Relaxed structures from a DFT study of interstitial H near the interface of amorphous ZrO2 on amorphous Al2O3

They can include metastable forms and reference structures, such as a clean host or a free molecule. Learned potentials proposed many of the starting structures, and made any amorphous part.

A periodic cell (Al52HO158Zr40, net moment 1 μB), relaxed in HSE06:
251
Lattice="11 0 0 0 11 0 0 0 23.5601" pbc="T T T"
Al 3.279 7.128 0.094
O 0.7 4.501 0.16
Zr 0.016 6.547 0.178
Zr 4.618 2.23 0.434
Zr 1.099 9.459 0.398
O 9.601 3.075 0.529
O 7.115 7.257 0.489
O 2.287 0.144 0.59
O 3.728 5.405 0.564
Zr 8.116 1.783 0.81
O 10.089 8.27 1.068
Zr 8.043 8.9 1.06
Zr 4.471 9.973 1.053
O 1.65 7.553 1.274
O 4.368 7.753 1.438
O 8.563 10.936 1.424
O 7.411 4.991 1.603
O 0.852 1.943 1.684
O 6.303 9.791 1.744
Zr 5.329 5.76 1.907
O 4.341 1.052 1.999
O 4.987 3.649 2.012
O 10.217 5.844 2.117
Zr 10.994 3.807 2.176
O 0.744 9.81 2.388
O 6.953 1.617 2.588
O 3.308 9.85 2.698
Zr 2.07 0.58 2.769
O 1.586 4.316 3.117
Zr 10.646 8.05 3.073
O 8.49 8.941 3.115
Zr 2.979 7.911 3.252
Zr 8.277 5.343 3.402
O 3.926 6.118 3.384
O 6.652 6.697 3.381
Zr 7.416 10.778 3.402
Zr 5.173 2.374 3.603
O 9.474 3.593 3.569
O 1.258 7.077 3.91
O 3.288 1.579 4.118
O 9.033 0.7 4.229
O 6.948 3.934 4.221
O 9.396 6.955 4.39
O 0.977 0.723 4.471
O 6.092 9.603 4.474
Zr 2.671 4.972 4.625
O 4.416 3.903 4.708
Zr 7.473 7.957 4.878
Zr 8.343 2.494 5.019
O 10.917 8.957 4.966
O 3.485 8.394 5.132
O 6.459 1.486 5.161
Zr 10.399 10.821 5.536
O 1.828 3.395 5.675
O 7.532 5.993 5.71
O 8.521 9.605 5.69
Zr 2.327 1.399 5.969
Zr 5.851 4.751 5.99
Zr 10.921 7.157 6.08
O 1.625 5.931 6.164
Zr 4.79 9.461 6.151
O 4.139 0.423 6.312
O 10.021 1.931 6.272
O 10.237 5.182 6.305
O 4.18 5.903 6.465
O 7.758 3.489 6.689
O 6.508 8.336 6.653
O 1.281 10.87 6.782
O 4.907 3.275 7.2
Zr 0.77 4.14 7.238
Zr 5.751 1.425 7.449
O 1.131 8.102 7.447
Zr 8.528 5.259 7.524
O 7.786 0.822 7.644
Zr 7.817 9.719 7.582
O 9.927 10.471 7.596
Zr 2.907 6.908 7.667
O 9.432 7.299 7.658
O 1.594 2.326 7.925
O 5.829 10.371 7.926
O 6.46 5.298 7.968
O 3.789 8.742 7.962
Zr 9.571 1.619 8.25
O 10.044 3.736 8.422
O 1.588 5.469 8.546
Zr 0.75 9.881 8.458
O 4.019 1.016 8.918
Zr 5.139 4.243 9.03
O 6.187 2.432 9.221
O 4.119 6.075 9.447
O 0.017 0.742 9.521
O 8.381 9.255 9.479
Zr 4.335 10.054 9.54
O 8.629 5.591 9.551
Zr 2.28 1.793 9.788
O 3.258 3.647 9.763
O 2.21 10.427 9.806
Zr 9.486 7.447 9.915
O 0.08 8.713 10.041
O 8.968 2.187 10.114
O 5.784 8.521 10.179
O 2.316 7.409 10.338
Zr 2.187 5.334 10.483
O 0.871 3.743 10.646
Zr 9.629 4.07 10.613
O 5.854 10.969 10.69
Zr 5.617 1.906 11.1
O 5.625 4.059 11.062
O 10.649 6.073 11.097
Zr 4.486 7.302 11.103
Zr 7.303 9.623 11.191
Zr 10.205 0.877 11.459
O 3.713 1.617 11.469
O 3.684 9.148 11.451
O 8.474 7.863 11.595
Zr 1.582 8.975 11.56
O 1.305 1.453 11.749
O 8.247 0.339 11.917
O 8.267 4.478 12.121
O 10.199 2.76 12.236
O 3.282 5.904 12.208
O 6.191 6.583 12.2
Al 6.551 4.852 12.267
O 10.971 10.127 12.285
Al 0.904 3.192 12.368
Al 2.745 1.229 12.925
O 6.471 2.101 12.921
Al 10.792 6.272 12.866
O 1.152 7.46 13.02
Al 7.578 7.358 13.121
O 0.701 4.789 13.226
O 6.995 9.111 13.162
O 2.117 10.477 13.407
Al 8.117 1.351 13.497
O 2.219 2.894 13.556
O 9.13 6.317 13.683
O 4.241 0.654 13.849
O 9.841 0.79 13.816
Al 2.815 6.558 13.825
O 6.643 4.645 14.027
Al 0.319 10.707 14.048
Al 8.425 4.571 14.131
O 3.58 8.185 14.126
Al 5.631 1.536 14.406
O 8.651 2.837 14.432
Al 3.584 10.015 14.437
O 7.042 0.471 14.699
O 4.425 5.888 14.663
H 0.904 7.898 14.835
Al 6.866 9.702 14.834
Al 1.526 4.058 14.859
O 6.801 7.335 14.904
O 0.847 1.2 15.094
Al 10.213 2.129 15.091
Al 4.937 7.559 15.191
Al 5.438 4.637 15.3
O 2.001 5.782 15.26
O 5.192 9.503 15.423
O 10.748 9.706 15.39
O 5.239 2.847 15.539
O 10.823 3.833 15.495
O 8.208 9.19 15.858
O 8.422 5.204 15.972
O 3.036 10.756 15.965
Al 8.196 7.33 16.109
Al 2.179 1.308 16.241
O 2.382 3.159 16.185
O 9.96 7.088 16.405
O 9.597 1.226 16.487
Al 10.219 5.186 16.617
Al 0.086 8.454 16.622
Al 9.324 10.419 16.555
O 4.354 7.383 16.852
Al 2.227 6.227 17.004
O 5.847 4.883 17.065
Al 4.34 10.305 17.181
Al 5.486 2.433 17.311
O 5.259 0.762 17.37
O 1.626 7.898 17.369
O 7.231 2.847 17.537
Al 7.634 4.652 17.512
O 0.69 5.488 17.545
O 7.351 7.154 17.692
Al 8.488 1.653 17.754
O 10.381 9.697 17.801
O 8.03 10.969 17.84
O 2.452 1.52 17.95
Al 2.515 3.363 17.976
Al 5.618 7.639 18.017
O 9.555 4.364 18.115
O 3.172 5.167 18.072
O 5.554 9.369 18.205
O 2.977 10.056 18.412
O 4.384 3.16 18.584
Al 4.88 4.981 18.631
Al 2.119 8.646 18.895
Al 6.917 10.21 18.927
O 1.14 3.535 19.147
Al 0.12 5.039 19.23
O 9.1 2.053 19.327
O 7.588 5.101 19.256
O 5.29 6.583 19.365
Al 10.678 10.363 19.418
Al 2.656 0.49 19.46
Al 7.998 6.929 19.469
O 9.727 6.809 19.683
O 7.664 8.815 19.721
O 0.833 0.62 19.764
Al 8.785 3.825 19.782
O 0.658 8.97 19.855
O 1.113 6.218 20.182
O 3.022 7.912 20.192
O 6.674 0.407 20.285
Al 0.97 2.299 20.402
O 2.723 1.992 20.474
O 5.309 4.428 20.453
Al 3.946 3.209 20.589
Al 10.996 7.529 20.613
O 9.427 10.779 20.568
Al 8.233 1.27 20.717
O 10.228 4.209 20.751
O 3.719 10.622 20.776
Al 2.674 6.3 21.026
O 7.796 3.027 21.055
Al 5.689 6.069 21.182
O 7.243 6.935 21.184
O 2.958 4.517 21.365
Al 7.225 8.669 21.426
Al 3.939 8.87 21.402
Al 5.245 0.27 21.453
O 5.032 2.217 21.608
O 5.641 9.351 21.701
Al 6.345 3.451 21.851
O 4.3 6.943 21.951
O 0.428 2.4 22.116
O 0.037 8.035 22.319
Al 9.502 10.621 22.317
O 8.443 1.007 22.491
Al 10.319 3.84 22.567
O 6.353 5.057 22.6
O 8.377 9.291 22.604
O 1.93 6.339 22.68
O 9.392 5.483 22.963
Al 2.468 4.54 23.132
O 3.099 8.922 23.067
O 0.029 10.932 23.086
O 5.062 0.338 23.232
Al 1.247 1.534 23.512
O 6.554 2.684 23.512
O 2.747 2.77 23.459
Al 7.719 5.695 23.524

A periodic cell (Al52HO158Zr40, charge -1), relaxed in HSE06:
251
Lattice="11 0 0 0 11 0 0 0 23.5601" pbc="T T T"
Al 3.255 7.155 0.096
O 0.687 4.531 0.17
Zr 10.994 6.573 0.188
Zr 4.617 2.28 0.433
Zr 1.064 9.488 0.402
O 2.264 0.166 0.578
O 9.583 3.108 0.559
O 3.719 5.433 0.551
O 7.058 7.242 0.551
Zr 8.103 1.794 0.794
Zr 7.997 8.925 1.049
O 10.047 8.287 1.064
Zr 4.452 10.003 1.05
O 1.612 7.574 1.287
O 4.346 7.779 1.434
O 8.562 10.934 1.363
O 7.407 4.987 1.615
O 0.852 1.971 1.686
O 6.276 9.823 1.752
Zr 5.346 5.804 1.892
O 4.295 1.081 1.983
O 4.988 3.67 2.008
O 10.211 5.859 2.117
Zr 0.004 3.829 2.185
O 0.711 9.847 2.381
O 6.914 1.595 2.501
O 3.284 9.859 2.693
Zr 2.076 0.604 2.765
O 1.601 4.322 3.126
Zr 10.626 8.078 3.061
O 8.469 8.953 3.101
Zr 2.977 7.921 3.274
Zr 8.283 5.344 3.419
O 3.927 6.127 3.371
O 6.637 6.696 3.386
Zr 7.412 10.804 3.448
Zr 5.201 2.356 3.578
O 9.499 3.617 3.585
O 1.24 7.12 3.925
O 9.097 0.729 4.127
O 3.331 1.542 4.138
O 6.963 3.894 4.201
O 9.403 6.968 4.373
O 0.987 0.755 4.451
O 6.071 9.57 4.459
Zr 2.733 4.934 4.625
O 4.457 3.868 4.707
Zr 7.485 7.96 4.853
O 6.558 1.376 5.014
Zr 8.385 2.477 4.995
O 10.893 8.959 4.966
O 3.496 8.402 5.144
Zr 10.408 10.835 5.504
O 7.589 5.96 5.645
O 8.476 9.702 5.623
O 1.877 3.372 5.689
Zr 2.347 1.371 5.973
Zr 5.91 4.72 5.973
Zr 0.001 7.146 6.046
O 1.696 5.91 6.131
Zr 4.825 9.468 6.157
O 10.015 1.887 6.259
O 10.306 5.163 6.284
O 4.156 0.425 6.384
O 4.24 5.886 6.405
O 6.557 8.314 6.635
O 7.801 3.482 6.658
O 1.272 10.838 6.723
O 5.007 3.276 7.207
Zr 0.818 4.132 7.247
O 1.192 8.085 7.423
Zr 8.589 5.246 7.492
Zr 5.776 1.424 7.588
Zr 2.995 6.877 7.629
O 9.484 7.277 7.619
Zr 7.856 9.712 7.559
O 9.94 10.443 7.564
O 7.807 0.814 7.692
O 1.598 2.268 7.921
O 6.528 5.336 7.918
O 5.878 10.326 7.923
O 3.847 8.706 7.951
Zr 9.606 1.591 8.262
O 10.089 3.704 8.409
Zr 0.779 9.867 8.434
O 1.569 5.516 8.517
O 4.224 1.062 9.039
Zr 5.223 4.314 9.044
O 6.317 2.498 9.239
O 4.108 6.072 9.4
O 8.401 9.178 9.447
O 10.984 0.659 9.533
O 8.678 5.556 9.522
Zr 4.374 10.013 9.55
O 3.35 3.604 9.601
O 2.284 10.563 9.576
Zr 2.311 1.78 9.796
Zr 9.562 7.399 9.89
O 0.173 8.666 10.047
O 9.011 2.163 10.123
O 5.732 8.484 10.331
Zr 2.312 5.253 10.414
O 1.005 3.648 10.629
Zr 9.642 4.041 10.625
O 2.394 7.351 10.575
O 5.941 10.946 10.67
Zr 5.596 1.877 11.04
O 5.623 4.022 11.067
O 10.666 5.985 11.103
Zr 7.348 9.566 11.171
Zr 4.414 7.381 11.406
O 3.591 9.327 11.376
Zr 10.234 0.838 11.476
O 3.69 1.701 11.482
O 8.546 7.783 11.55
O 1.326 1.377 11.739
Zr 1.563 8.902 11.689
O 8.294 0.285 11.932
O 8.267 4.408 12.124
O 10.256 2.744 12.23
O 3.284 5.553 12.157
O 6.254 6.492 12.207
Al 6.543 4.768 12.3
O 10.957 10.07 12.326
Al 0.965 3.145 12.365
Al 2.762 1.165 12.922
O 6.472 2.031 12.892
Al 10.832 6.208 12.866
O 1.174 7.387 13.046
Al 7.648 7.266 13.068
O 7.128 9.025 13.116
O 0.745 4.733 13.246
O 3.945 7.735 13.433
Al 8.121 1.288 13.499
O 2.09 10.487 13.482
O 2.187 2.791 13.628
O 9.169 6.232 13.677
Al 2.82 6.327 13.715
O 4.26 0.564 13.76
O 9.878 0.765 13.837
O 6.646 4.508 14.062
Al 8.434 4.505 14.143
Al 0.323 10.656 14.111
Al 5.62 1.442 14.355
O 8.663 2.774 14.436
Al 3.518 10.011 14.602
O 7.027 0.383 14.686
O 4.387 5.652 14.659
O 6.833 7.22 14.835
Al 6.844 9.599 14.755
Al 1.509 4.052 14.875
Al 4.936 7.409 14.978
Al 10.226 2.086 15.114
O 5.156 9.29 15.137
O 0.84 1.139 15.227
O 1.977 5.794 15.235
H 2.648 8.785 15.245
Al 5.428 4.464 15.327
O 10.723 9.622 15.408
O 10.818 3.798 15.518
O 5.266 2.654 15.635
O 8.157 9.141 15.854
O 3.358 0.119 16.038
O 8.441 5.16 15.983
Al 8.185 7.283 16.066
O 2.396 3.227 16.223
Al 2.196 1.424 16.287
O 9.959 7.07 16.394
O 9.581 1.187 16.495
Al 10.249 5.188 16.618
Al 9.262 10.381 16.557
O 4.28 7.216 16.689
Al 0.048 8.448 16.686
Al 2.346 6.291 16.949
O 5.826 4.793 17.077
Al 5.525 2.39 17.441
O 1.581 7.896 17.416
Al 4.201 10.485 17.438
Al 7.616 4.675 17.516
O 0.75 5.494 17.51
O 7.265 2.848 17.588
O 7.281 7.11 17.615
Al 8.51 1.639 17.773
O 10.328 9.696 17.826
O 7.98 10.977 17.82
O 5.381 0.718 17.893
Al 5.524 7.593 17.87
O 2.462 1.586 18.013
Al 2.513 3.439 18.006
O 3.174 5.198 18.121
O 5.389 9.315 18.062
O 9.601 4.419 18.16
O 2.788 10.127 18.455
O 4.37 3.171 18.637
Al 4.88 4.982 18.656
Al 6.674 10.357 18.799
Al 2.019 8.659 18.934
O 1.143 3.57 19.165
Al 0.142 5.054 19.184
O 9.124 2.054 19.341
O 7.574 5.128 19.25
O 5.278 6.614 19.303
Al 7.881 7.013 19.422
Al 10.612 10.397 19.432
Al 2.546 0.559 19.543
O 7.441 8.901 19.599
O 9.604 6.962 19.686
O 0.736 0.692 19.782
Al 8.781 3.851 19.782
O 0.597 9.022 19.909
O 1.029 6.273 20.183
O 2.979 7.943 20.19
O 6.633 0.42 20.328
Al 0.877 2.373 20.439
O 5.262 4.481 20.474
O 2.637 2.035 20.561
Al 3.888 3.241 20.612
Al 10.895 7.574 20.63
O 9.357 10.76 20.579
Al 8.198 1.274 20.707
O 10.233 4.2 20.764
O 3.673 10.66 20.769
O 7.747 3.04 21.003
Al 2.612 6.336 21.02
Al 5.662 6.127 21.178
O 7.178 7.034 21.151
Al 7.155 8.782 21.33
O 2.9 4.56 21.36
Al 3.891 8.896 21.41
Al 5.2 0.31 21.466
O 4.99 2.263 21.614
O 5.571 9.398 21.732
Al 6.322 3.492 21.832
O 4.26 6.977 21.937
O 0.387 2.424 22.162
O 10.991 8.057 22.336
Al 9.453 10.63 22.334
O 8.439 1.053 22.475
Al 10.296 3.865 22.598
O 6.362 5.103 22.577
O 8.298 9.312 22.579
O 1.9 6.376 22.684
O 9.369 5.504 22.962
Al 2.449 4.574 23.137
O 3.059 8.944 23.069
O -0.001 10.938 23.071
O 5.04 0.384 23.239
Al 1.246 1.566 23.519
O 6.551 2.724 23.483
O 2.737 2.808 23.462
Al 7.706 5.708 23.548

A periodic cell (Al104O316Zr80), relaxed in HSE06:
500
Lattice="11 11 0 -11 11 0 0 0 23.5601" pbc="T T T"
Al 3.276 7.13 0.087
Al 3.276 18.13 0.087
O 0.698 4.504 0.156
Zr 0.015 6.55 0.172
O 0.698 15.504 0.156
Zr 0.015 17.55 0.172
Zr 1.096 9.462 0.396
Zr -6.386 13.234 0.432
Zr 4.614 13.234 0.432
Zr 1.096 20.462 0.396
O -1.401 3.077 0.525
O -3.885 7.255 0.491
O 7.115 7.255 0.491
O -1.401 14.077 0.525
O 3.727 5.407 0.556
O -8.716 11.147 0.587
O 2.284 11.147 0.587
O 3.727 16.407 0.556
Zr -2.889 12.789 0.81
Zr 8.111 12.789 0.81
Zr -6.533 9.975 1.046
Zr 4.467 9.975 1.046
O -0.911 8.272 1.064
Zr -2.959 8.9 1.057
Zr 8.041 8.899 1.057
O -0.911 19.272 1.064
O 1.651 7.555 1.265
O 1.651 18.555 1.265
O -6.634 7.754 1.431
O 4.365 7.754 1.431
O -2.441 10.94 1.419
O 8.559 10.94 1.419
O -3.591 4.988 1.602
O -3.591 15.988 1.602
O 0.849 1.946 1.683
O -4.7 9.792 1.738
O 6.3 9.792 1.738
O 0.849 12.946 1.683
Zr -5.676 5.761 1.905
Zr 5.324 5.761 1.905
O -6.66 12.055 1.996
O 4.34 12.055 1.996
O -6.018 14.652 2.01
O 4.982 14.652 2.01
O -0.783 5.847 2.114
O -0.783 16.847 2.114
Zr -0.009 3.811 2.174
Zr -0.009 14.811 2.174
O 0.743 9.807 2.386
O 0.743 20.807 2.386
O -4.049 12.621 2.588
O 6.951 12.621 2.588
O -7.694 9.852 2.69
O 3.306 9.852 2.69
Zr -8.934 11.58 2.768
Zr 2.066 11.58 2.768
O 1.58 4.316 3.119
Zr -0.357 8.045 3.072
O -2.514 8.941 3.113
O 8.486 8.941 3.113
O 1.58 15.316 3.119
Zr -0.357 19.045 3.072
Zr 2.975 7.913 3.243
Zr 2.975 18.912 3.243
Zr -2.731 5.34 3.404
O 3.921 6.119 3.379
O -4.354 6.695 3.38
O 6.646 6.695 3.38
Zr -3.59 10.779 3.395
Zr 7.41 10.779 3.395
Zr -2.731 16.34 3.404
O 3.922 17.119 3.379
O -1.532 3.59 3.567
Zr -5.832 13.377 3.604
Zr 5.168 13.377 3.604
O -1.532 14.59 3.567
O 1.258 7.071 3.901
O 1.258 18.071 3.901
O -7.716 12.578 4.117
O 3.284 12.578 4.117
O -1.977 11.691 4.237
O 9.023 11.691 4.237
O -4.058 14.933 4.223
O 6.942 14.933 4.223
O -1.61 6.951 4.389
O -1.61 17.951 4.389
O -4.906 9.605 4.475
O 6.094 9.605 4.475
O -10.028 11.719 4.47
O 0.972 11.719 4.47
Zr 2.663 4.979 4.626
Zr 2.663 15.979 4.626
O -6.591 14.906 4.707
O 4.409 14.906 4.707
Zr -3.532 7.956 4.877
Zr 7.469 7.956 4.877
O -0.083 8.951 4.964
Zr -2.662 13.491 5.021
Zr 8.337 13.491 5.021
O -0.083 19.951 4.964
O -7.517 8.401 5.119
O 3.483 8.401 5.119
O -4.549 12.487 5.161
O 6.451 12.488 5.161
Zr -0.604 10.814 5.539
Zr 10.396 10.814 5.539
O 1.825 3.395 5.673
O -3.476 5.992 5.712
O -2.473 9.587 5.699
O 8.527 9.587 5.699
O 1.825 14.395 5.673
O -3.476 16.992 5.712
Zr -8.679 12.397 5.968
Zr 2.321 12.397 5.968
Zr -5.161 15.754 5.993
Zr 5.839 15.754 5.993
Zr -0.091 7.154 6.085
Zr -0.091 18.154 6.085
O 1.613 5.932 6.167
Zr -6.217 9.458 6.15
Zr 4.783 9.458 6.15
O 1.613 16.932 6.167
O -0.982 1.929 6.273
O -0.774 5.177 6.303
O -6.867 11.42 6.311
O 4.133 11.42 6.311
O -0.982 12.929 6.273
O -0.774 16.177 6.303
O 4.168 5.904 6.466
O 4.168 16.904 6.466
O -3.249 3.483 6.691
O -4.499 8.334 6.651
O 6.501 8.334 6.651
O -3.249 14.483 6.691
O -9.725 10.866 6.782
O 1.275 10.866 6.782
Zr 0.76 4.134 7.233
O -6.101 14.271 7.199
O 4.899 14.271 7.199
Zr 0.76 15.134 7.233
Zr -5.254 12.422 7.446
Zr 5.746 12.422 7.446
Zr -2.48 5.251 7.527
O 1.121 8.099 7.451
Zr -2.48 16.251 7.527
O 1.121 19.099 7.451
Zr -3.189 9.716 7.583
Zr 7.811 9.716 7.583
O -1.077 10.47 7.599
O 9.923 10.47 7.599
O -3.219 11.818 7.64
O 7.781 11.818 7.64
Zr 2.892 6.905 7.68
O -1.573 7.29 7.664
Zr 2.892 17.905 7.68
O -1.573 18.29 7.664
O 1.588 2.321 7.923
O -5.177 10.369 7.926
O 5.823 10.369 7.926
O 1.588 13.321 7.923
O -4.549 5.293 7.97
O -7.218 8.74 7.958
O 3.782 8.74 7.958
O -4.549 16.293 7.97
Zr -1.435 1.615 8.251
Zr -1.435 12.615 8.251
O -0.964 3.731 8.423
O -0.964 14.731 8.423
O 1.576 5.456 8.546
Zr 0.747 9.879 8.463
O 1.576 16.456 8.546
Zr 0.747 20.879 8.463
O -6.984 12.013 8.915
O 4.016 12.013 8.915
Zr -5.87 15.233 9.03
Zr 5.13 15.233 9.03
O -4.817 13.426 9.222
O 6.183 13.426 9.222
O 4.117 6.064 9.444
O 4.117 17.064 9.444
O 0.012 0.738 9.523
O -2.624 9.251 9.478
O 8.376 9.251 9.478
Zr -6.672 10.05 9.539
Zr 4.328 10.05 9.539
O 0.012 11.738 9.523
O -2.378 5.581 9.556
O -2.378 16.581 9.556
O 3.247 3.644 9.766
O -8.791 10.43 9.8
O 2.209 10.43 9.8
Zr -8.723 12.784 9.784
Zr 2.277 12.784 9.784
O 3.247 14.644 9.766
Zr -1.519 7.44 9.915
Zr -1.519 18.44 9.915
O 0.072 8.711 10.045
O 0.072 19.711 10.045
O -2.035 2.183 10.118
O -2.035 13.183 10.118
O -5.22 8.518 10.175
O 5.78 8.518 10.175
O 2.311 7.403 10.301
O 2.311 18.403 10.301
Zr 2.175 5.332 10.483
Zr 2.175 16.332 10.483
O 0.854 3.745 10.65
Zr -1.376 4.064 10.617
O 0.854 14.745 10.65
Zr -1.376 15.064 10.617
O -5.154 10.963 10.692
O 5.846 10.963 10.692
O -0.359 6.074 11.1
Zr -6.515 7.291 11.094
Zr 4.485 7.291 11.094
Zr -5.383 12.9 11.101
Zr 5.617 12.9 11.101
O -5.38 15.053 11.064
O 5.62 15.053 11.064
O -0.36 17.074 11.1
Zr -3.702 9.62 11.188
Zr 7.298 9.62 11.188
O -7.328 9.13 11.449
O 3.673 9.13 11.449
Zr -0.791 0.865 11.462
Zr -0.791 11.865 11.462
O -7.289 12.617 11.466
O 3.711 12.617 11.466
O -2.535 7.86 11.593
Zr 1.571 8.949 11.571
O -2.535 18.86 11.593
Zr 1.571 19.949 11.571
O 1.305 1.453 11.745
O 1.305 12.453 11.745
O -2.752 11.332 11.919
O 8.248 11.332 11.919
O -2.736 4.473 12.131
O -2.736 15.473 12.131
O -0.806 2.744 12.249
O 3.269 5.92 12.205
O -4.814 6.575 12.197
O 6.186 6.575 12.197
O -0.806 13.744 12.249
O 3.269 16.92 12.205
Al -4.454 4.845 12.27
O -0.027 10.121 12.29
Al -4.454 15.845 12.27
O -0.027 21.121 12.29
Al 0.897 3.188 12.369
Al 0.897 14.188 12.369
Al -0.21 6.284 12.868
Al -8.258 12.227 12.921
Al 2.742 12.227 12.921
O -4.524 13.099 12.921
O 6.476 13.099 12.921
Al -0.21 17.284 12.868
O 1.15 7.464 13.013
O 1.149 18.464 13.013
Al -3.431 7.355 13.116
Al -3.431 18.355 13.116
O 0.695 4.791 13.223
O -4.018 9.106 13.156
O 6.982 9.106 13.156
O 0.695 15.791 13.223
O -8.881 10.481 13.408
O 2.119 10.481 13.408
Al -2.88 12.34 13.501
Al 8.119 12.34 13.501
O 2.212 2.894 13.557
O 2.212 13.894 13.557
O -1.878 6.321 13.686
O -1.878 17.321 13.686
Al 2.767 6.589 13.812
O -6.754 11.654 13.837
O 4.246 11.654 13.837
O -1.166 11.76 13.839
O 9.834 11.76 13.839
Al 2.767 17.589 13.812
O -4.364 4.642 14.032
O -4.364 15.642 14.032
Al -2.579 4.564 14.127
O -7.438 8.194 14.14
O 3.562 8.194 14.14
Al -10.674 10.681 14.061
Al 0.326 10.681 14.061
Al -2.579 15.565 14.127
O -2.348 2.83 14.435
Al -7.416 10.022 14.436
Al 3.584 10.022 14.436
Al -5.367 12.535 14.402
Al 5.633 12.535 14.402
O -2.348 13.83 14.435
O 4.399 5.883 14.665
O -3.962 11.464 14.701
O 7.038 11.464 14.701
O 4.399 16.883 14.665
Al -4.139 9.692 14.83
Al 6.861 9.692 14.83
Al 1.52 4.075 14.851
O -4.211 7.336 14.902
O 6.789 7.336 14.902
Al 1.52 15.075 14.851
O 0.845 1.191 15.097
Al -0.784 2.121 15.088
O 0.845 12.191 15.097
Al -0.784 13.121 15.088
Al -6.082 7.551 15.188
Al 4.918 7.551 15.188
O 1.96 5.819 15.254
Al -5.579 15.634 15.297
Al 5.422 15.634 15.297
O 1.96 16.819 15.254
O -5.81 9.502 15.427
O 5.19 9.502 15.427
O -0.192 9.641 15.394
O -0.192 20.641 15.394
O -0.178 3.83 15.493
O -5.767 13.84 15.54
O 5.233 13.84 15.54
O -0.178 14.83 15.493
O -2.776 9.182 15.833
O 8.225 9.182 15.833
O -2.576 5.21 15.969
O -7.951 10.778 15.96
O 3.049 10.778 15.96
O -2.576 16.21 15.969
Al -2.8 7.314 16.09
Al -2.8 18.314 16.09
O 2.379 3.176 16.18
Al -8.82 12.322 16.234
Al 2.18 12.322 16.234
O 2.379 14.176 16.18
O -1.027 7.083 16.39
O -1.027 18.083 16.39
Al -1.685 10.421 16.543
Al 9.315 10.421 16.543
O -1.396 12.22 16.489
O 9.604 12.22 16.489
Al -0.775 5.182 16.614
Al -0.775 16.182 16.614
Al 0.049 8.46 16.686
Al 0.049 19.46 16.686
O -6.662 7.378 16.852
O 4.338 7.378 16.852
Al 2.23 6.234 16.995
Al 2.23 17.235 16.995
O -5.157 15.885 17.059
O 5.843 15.885 17.059
Al -6.658 10.31 17.177
Al 4.342 10.311 17.177
O 1.615 7.91 17.343
Al -5.515 13.433 17.313
Al 5.485 13.433 17.313
O 1.615 18.91 17.343
O -5.736 11.762 17.401
O 5.264 11.762 17.401
Al -3.369 4.656 17.506
O 0.693 5.493 17.546
O -3.769 13.851 17.53
O 7.231 13.851 17.53
Al -3.369 15.656 17.506
O 0.693 16.493 17.546
O -3.646 7.157 17.678
Al -2.516 12.652 17.748
Al 8.484 12.652 17.748
O -3.646 18.157 17.678
O -0.65 9.707 17.813
O -2.986 10.971 17.819
O 8.014 10.971 17.819
O -0.65 20.707 17.813
O -8.55 12.531 17.944
O 2.45 12.531 17.944
Al 2.512 3.373 17.971
Al -5.384 7.636 18.005
Al 5.616 7.636 18.005
Al 2.512 14.373 17.971
O -1.442 4.364 18.111
O 3.17 5.174 18.069
O -1.443 15.364 18.111
O 3.17 16.174 18.069
O -5.453 9.364 18.198
O 5.547 9.364 18.198
O -8.029 10.061 18.4
O 2.971 10.061 18.4
Al 4.879 4.985 18.627
O -6.618 14.167 18.582
O 4.382 14.167 18.582
Al 4.879 15.985 18.627
Al 2.122 8.649 18.881
Al -4.097 10.218 18.915
Al 6.903 10.218 18.915
Al 2.122 19.649 18.881
O 1.139 3.538 19.146
O 1.139 14.538 19.146
Al 0.118 5.04 19.228
O -3.411 5.106 19.249
Al 0.118 16.04 19.228
O -3.411 16.105 19.249
O -1.906 2.051 19.322
O -1.906 13.051 19.322
O -5.705 6.586 19.357
O 5.295 6.586 19.357
Al -0.326 10.372 19.427
Al -0.326 21.372 19.427
Al -3.005 6.937 19.46
Al -8.343 11.495 19.451
Al 2.657 11.495 19.451
Al -3.005 17.937 19.46
O -1.274 6.821 19.671
O -3.34 8.824 19.709
O 7.659 8.824 19.709
O -1.274 17.821 19.671
Al -2.218 3.826 19.776
O 0.656 8.97 19.837
O -10.166 11.624 19.76
O 0.834 11.624 19.76
Al -2.218 14.826 19.776
O 0.656 19.97 19.837
O 1.11 6.222 20.177
O 3.021 7.913 20.179
O 1.11 17.222 20.177
O 3.021 18.913 20.179
O -4.329 11.41 20.281
O 6.672 11.409 20.281
Al 0.973 2.302 20.401
Al 0.973 13.302 20.401
O -8.275 12.994 20.47
O 2.725 12.994 20.47
O -5.691 15.433 20.45
O 5.309 15.433 20.45
Al -0.006 7.534 20.608
O -1.575 10.784 20.574
O 9.425 10.784 20.574
Al -7.054 14.213 20.584
Al 3.946 14.212 20.584
Al -0.006 18.534 20.608
O -0.776 4.214 20.747
Al -2.771 12.273 20.715
Al 8.229 12.273 20.715
O -0.776 15.214 20.747
O -7.282 10.624 20.765
O 3.718 10.624 20.765
Al 2.673 6.302 21.019
O -3.206 14.031 21.05
O 7.794 14.031 21.05
Al 2.673 17.302 21.019
Al -5.309 6.074 21.176
Al 5.691 6.074 21.176
O -3.758 6.943 21.175
O -3.758 17.943 21.175
O 2.956 4.519 21.359
Al -3.777 8.678 21.415
Al 7.223 8.678 21.415
Al -7.063 8.871 21.393
Al 3.937 8.871 21.393
Al -5.759 11.274 21.447
Al 5.241 11.274 21.447
O 2.956 15.519 21.359
O -5.968 13.221 21.603
O 5.032 13.221 21.603
O -5.362 9.355 21.696
O 5.638 9.355 21.696
Al -4.656 14.456 21.848
Al 6.344 14.456 21.848
O -6.703 6.946 21.942
O 4.298 6.946 21.942
O 0.426 2.403 22.112
O 0.426 13.403 22.112
O 0.036 8.04 22.312
Al -1.506 10.627 22.323
Al 9.494 10.627 22.323
O 0.036 19.04 22.312
O -2.566 12.012 22.491
O 8.434 12.012 22.491
Al -0.683 3.844 22.563
O -4.644 5.063 22.594
O -2.628 9.294 22.601
O 8.372 9.294 22.601
Al -0.683 14.844 22.563
O -4.644 16.063 22.594
O 1.928 6.342 22.673
O 1.928 17.342 22.673
O -1.61 5.486 22.96
O -1.61 16.486 22.96
Al 2.466 4.542 23.126
O -7.903 8.925 23.058
O 3.097 8.925 23.058
O 0.025 10.937 23.087
Al 2.466 15.542 23.126
O 0.025 21.937 23.087
O -5.944 11.343 23.226
O 5.056 11.343 23.226
Al 1.243 1.537 23.511
O 2.743 2.772 23.455
Al -3.281 5.695 23.526
Al 1.243 12.537 23.511
O -4.45 13.69 23.509
O 6.55 13.69 23.509
O 2.743 13.773 23.455
Al -3.281 16.695 23.526
